Relaxed surfaces of CaGeN2 (I-42d)

Miller indices refer to the conventional cell with roughly a = 5.4 Å, c = 7.2 Å. A slab's termination, or an adsorbate's site, needn't be the most stable one. Unless it was free, the lattice is the bulk crystal's, which may come from another functional.

A (301) slab (24 Ca, 24 Ge and 48 N atoms), relaxed in r2SCAN with the first 42 atoms held:
96
Lattice="5.4193 0 0 0 22.1397 0 0 0 25.569" pbc="T T F"
Ca 2.71 9.743 10.814
Ca 0 20.813 10.814
N 4.065 3.236 11.013
N 1.786 5.076 11.033
N 1.355 14.306 11.013
N 4.495 16.145 11.033
N 4.065 6.916 11.053
N 1.355 17.985 11.053
Ca 2.71 0.408 11.252
Ca 0 11.478 11.252
Ge 0 2.142 11.69
Ge 2.71 13.212 11.69
N 0.924 8.544 11.909
N 3.634 19.614 11.909
Ge 2.71 3.877 12.128
Ge 0 14.947 12.128
Ca 0 5.611 12.566
Ca 2.71 16.681 12.566
N 4.495 0.943 12.784
N 1.355 2.783 12.805
N 4.065 10.173 12.764
N 1.786 12.013 12.784
N 4.065 13.853 12.805
N 1.355 21.243 12.764
Ca 2.71 7.346 13.003
Ca 0 18.415 13.003
Ge 0 9.08 13.441
Ge 2.71 20.15 13.441
N 3.634 4.412 13.66
N 0.924 15.482 13.66
Ge 2.71 10.814 13.879
Ge 0 21.884 13.879
Ca 2.71 1.479 14.317
Ca 0 12.549 14.317
N 1.355 6.041 14.516
N 4.495 7.881 14.536
N 4.065 17.111 14.516
N 1.786 18.951 14.536
N 1.355 9.721 14.556
N 4.065 20.791 14.556
Ca 0 3.213 14.755
Ca 2.71 14.283 14.755
N 3.317 3.208 5.052
N 3.196 3.181 6.14
N 1.784 0.892 7.696
Ca 3.083 7.759 7.769
Ca 0.001 19.632 7.918
Ge 0.328 10.021 8.134
N 3.377 5.482 8.414
Ge 2.694 21.687 8.38
N 0.609 16.342 8.459
Ge 0.11 1.274 8.559
Ge 2.835 12.031 8.62
N 4.464 21.686 8.716
Ca 2.898 3.021 8.801
Ca 0.032 14.208 9.159
Ca 2.727 16.295 9.248
Ca 0.003 5.055 9.348
N 1.379 7.406 9.289
N 4.493 9.244 9.289
N 1.354 11.093 9.277
N 4.068 18.425 9.282
N 1.816 20.366 9.318
Ge 0.014 17.258 9.909
Ge 2.711 6.199 9.97
N 3.651 12.669 10.135
N 0.846 1.3 10.296
Ge 0.002 8.034 10.391
Ge 2.732 19.102 10.378
Ge 2.711 4.923 15.178
Ge 0.022 15.995 15.191
N 3.555 11.657 15.273
N 0.941 0.288 15.434
Ge 0.001 6.758 15.599
Ge 2.724 17.838 15.66
Ca 2.712 7.902 16.221
N 4.064 1.863 16.292
N 1.784 3.713 16.28
N 4.089 5.551 16.28
N 4.526 14.73 16.251
N 1.359 16.672 16.287
Ca 0.017 18.802 16.321
Ca 2.742 20.888 16.41
Ca 0.189 9.936 16.768
Ge 0.125 0.926 16.949
N 1.754 13.41 16.853
Ge 2.82 11.683 17.01
N 3.318 18.755 17.11
N 0.667 7.475 17.155
Ge 5.404 13.409 17.189
Ge 3.038 2.936 17.435
Ca 2.711 15.464 17.651
Ca 0.373 5.198 17.8
N 4.494 12.065 17.873
N 0.487 9.776 19.429
N 0.607 9.748 20.517
